Relaxed structures: P-3m1 ZrTe2(0001) on Fm-3m HgF2(111)

7 cells of ZrTe2(0001) on 7 of HgF2(111), with [5-1-40] along [2-31]; the film is strained by −1.8% and −1.8% in the plane and +1.5% along its normal. The learned potential PET-MAD placed the film on the substrate, for up to three pairs of terminations. DFT then relaxed up to 6 Å on each side of the interface, with the rest of the substrate held and the rest of the film rigid, and the same atoms of each slab alone.

The interface (98 F, 49 Hg, 28 Te and 14 Zr atoms), relaxed in r2SCAN+rVV10:
189
Lattice="-1.9587 10.1776 0 -7.8347 -6.7851 0 0 0 48" pbc="T T F"
F -7.837 -4.516 7.07
F -5.878 -1.123 7.07
F -1.961 -1.123 7.07
F -7.837 2.269 7.07
F -3.92 2.269 7.07
F -5.878 5.662 7.07
F -1.961 5.662 7.07
Hg -5.878 -3.386 7.828
Hg -7.837 0.006 7.828
Hg -3.92 0.006 7.828
Hg -0.002 0.006 7.828
Hg -5.878 3.399 7.828
Hg -1.961 3.399 7.828
Hg -3.92 6.791 7.828
F -7.837 -2.257 8.629
F -3.92 -2.257 8.629
F -5.879 1.136 8.629
F -1.961 1.136 8.629
F -7.837 4.528 8.629
F -3.92 4.528 8.629
F -1.961 7.921 8.629
F -5.88 -3.392 10.268
F -7.838 0 10.268
F -3.921 0 10.268
F -0.004 0 10.268
F -5.88 3.393 10.268
F -1.962 3.393 10.268
F -3.921 6.785 10.268
Hg -7.835 -2.263 11.038
Hg -3.918 -2.263 11.038
Hg -5.876 1.13 11.038
Hg -1.959 1.13 11.038
Hg -7.835 4.522 11.038
Hg -3.918 4.522 11.038
Hg -1.959 7.915 11.038
F -7.835 -4.523 11.842
F -5.876 -1.131 11.842
F -1.959 -1.131 11.842
F -7.835 2.262 11.842
F -3.917 2.262 11.842
F -5.876 5.654 11.842
F -1.959 5.654 11.842
F -7.835 -2.262 13.441
F -3.917 -2.262 13.441
F -5.876 1.131 13.441
F -1.959 1.131 13.441
F -7.835 4.523 13.441
F -3.917 4.523 13.441
F -1.959 7.916 13.441
Hg -7.835 -4.523 14.241
Hg -5.876 -1.131 14.241
Hg -1.959 -1.131 14.241
Hg -7.835 2.262 14.241
Hg -3.917 2.262 14.241
Hg -5.876 5.654 14.241
Hg -1.959 5.654 14.241
F -5.876 -3.393 15.04
F -7.835 0 15.04
F -3.917 0 15.04
F 0 0 15.04
F -5.876 3.392 15.04
F -1.959 3.392 15.04
F -3.917 6.785 15.04
F -7.835 -4.523 16.639
F -5.876 -1.131 16.639
F -1.959 -1.131 16.639
F -7.835 2.262 16.639
F -3.917 2.262 16.639
F -5.876 5.654 16.639
F -1.959 5.654 16.639
Hg -5.876 -3.393 17.439
Hg -7.835 0 17.439
Hg -3.917 0 17.439
Hg 0 0 17.439
Hg -5.876 3.392 17.439
Hg -1.959 3.392 17.439
Hg -3.917 6.785 17.439
F -7.835 -2.262 18.239
F -3.917 -2.262 18.239
F -5.876 1.131 18.239
F -1.959 1.131 18.239
F -7.835 4.523 18.239
F -3.917 4.523 18.239
F -1.959 7.916 18.239
F -5.876 -3.393 19.838
F -7.835 0 19.838
F -3.917 0 19.838
F 0 0 19.838
F -5.876 3.392 19.838
F -1.959 3.392 19.838
F -3.917 6.785 19.838
Hg -7.835 -2.262 20.638
Hg -3.917 -2.262 20.638
Hg -5.876 1.131 20.638
Hg -1.959 1.131 20.638
Hg -7.835 4.523 20.638
Hg -3.917 4.523 20.638
Hg -1.959 7.916 20.638
F -7.835 -4.523 21.437
F -5.876 -1.131 21.437
F -1.959 -1.131 21.437
F -7.835 2.262 21.437
F -3.917 2.262 21.437
F -5.876 5.654 21.437
F -1.959 5.654 21.437
F -7.86 -2.284 23.048
F -3.888 -2.283 23.044
F -1.949 1.185 23.031
F -7.782 4.488 23.042
F -3.921 4.514 23.048
F -2.005 7.894 23.036
F -5.874 1.177 23.059
Hg -7.825 -4.514 23.8
Hg -5.874 -1.125 23.795
Hg -1.97 -1.134 23.798
Hg -7.833 2.256 23.81
Hg -3.913 2.273 23.843
Hg -5.857 5.645 23.838
Hg -1.968 5.639 23.833
F -0.009 -0.005 24.546
F -5.835 -3.41 24.56
F -7.87 -0.01 24.578
F -3.92 0.053 24.582
F -5.803 3.444 24.731
F -2.054 3.414 24.741
F -3.883 6.696 24.715
F -5.872 -1.149 26.127
F -1.994 -1.108 26.15
F -7.79 -4.518 26.151
F -7.849 2.24 26.173
F -4.01 2.135 26.434
F -1.795 5.622 26.393
F -5.905 5.812 26.384
Hg -7.834 -6.78 26.902
Hg -5.856 -3.374 26.988
Hg -7.824 -0.031 26.994
Hg -3.943 -0.003 27.001
Hg -5.883 3.36 27.097
Hg -1.912 3.39 27.102
Hg -3.941 6.819 27.078
F -7.792 4.399 27.746
F -3.907 4.534 27.747
F -2.116 7.97 27.739
F -1.806 1.214 27.772
F -7.619 -2.405 27.922
F -3.932 -2.003 27.924
F -6.102 0.99 27.908
Te -6.568 -5.028 30.428
Te -5.98 -1.166 30.392
Te -2.355 0.259 30.427
Te -9.031 1.262 30.435
Te -5.429 2.73 30.391
Te -1.791 4.149 30.39
Te -4.844 6.582 30.387
Zr -5.152 -3.257 32.19
Zr -8.209 -0.844 32.197
Zr -4.591 0.6 32.197
Zr -0.966 2.055 32.217
Zr -7.662 3.053 32.216
Zr -4.025 4.489 32.213
Zr -3.454 8.353 32.211
Te -7.391 -2.939 34.003
Te -3.752 -1.497 34.002
Te -0.114 -0.035 34.012
Te -6.819 0.939 34.004
Te -3.205 2.388 34.006
Te -6.263 4.828 34.005
Te -2.62 6.257 34.006
Te -6.526 -5.042 37.184
Te -5.967 -1.165 37.184
Te -2.329 0.289 37.184
Te -9.044 1.258 37.184
Te -5.407 2.712 37.184
Te -1.769 4.166 37.184
Te -4.847 6.59 37.184
Zr -5.127 -3.274 38.982
Zr -8.205 -0.85 38.982
Zr -4.567 0.604 38.982
Zr -0.93 2.057 38.982
Zr -7.645 3.027 38.982
Zr -4.008 4.481 38.982
Zr -3.448 8.358 38.982
Te -7.363 -2.941 40.784
Te -3.725 -1.487 40.784
Te -0.088 -0.033 40.784
Te -6.803 0.936 40.784
Te -3.166 2.39 40.784
Te -6.244 4.813 40.784
Te -2.606 6.267 40.784

The strained slab of P-3m1 ZrTe2(0001) alone (28 Te and 14 Zr atoms), relaxed in r2SCAN+rVV10:
42
Lattice="-1.9587 10.1776 0 -7.8347 -6.7851 0 0 0 24" pbc="T T F"
Te -6.534 -5.05 6.764
Te -5.974 -1.172 6.764
Te -2.336 0.282 6.764
Te -9.051 1.251 6.765
Te -5.415 2.704 6.764
Te -1.777 4.159 6.765
Te -4.855 6.583 6.764
Zr -5.135 -3.279 8.57
Zr -8.211 -0.856 8.57
Zr -4.574 0.598 8.57
Zr -0.938 2.051 8.569
Zr -7.653 3.022 8.569
Zr -4.016 4.474 8.569
Zr -3.454 8.351 8.569
Te -7.37 -2.946 10.368
Te -3.731 -1.492 10.368
Te -0.094 -0.038 10.367
Te -6.81 0.932 10.367
Te -3.172 2.385 10.368
Te -6.25 4.808 10.368
Te -2.613 6.261 10.367
Te -6.527 -5.051 13.636
Te -5.967 -1.174 13.636
Te -2.33 0.28 13.636
Te -9.045 1.25 13.636
Te -5.408 2.704 13.636
Te -1.77 4.158 13.636
Te -4.848 6.581 13.636
Zr -5.128 -3.282 15.434
Zr -8.206 -0.859 15.434
Zr -4.568 0.595 15.434
Zr -0.93 2.049 15.434
Zr -7.646 3.018 15.434
Zr -4.008 4.472 15.434
Zr -3.449 8.349 15.434
Te -7.363 -2.95 17.236
Te -3.726 -1.496 17.236
Te -0.088 -0.042 17.236
Te -6.804 0.927 17.236
Te -3.166 2.381 17.236
Te -6.244 4.805 17.236
Te -2.607 6.258 17.236
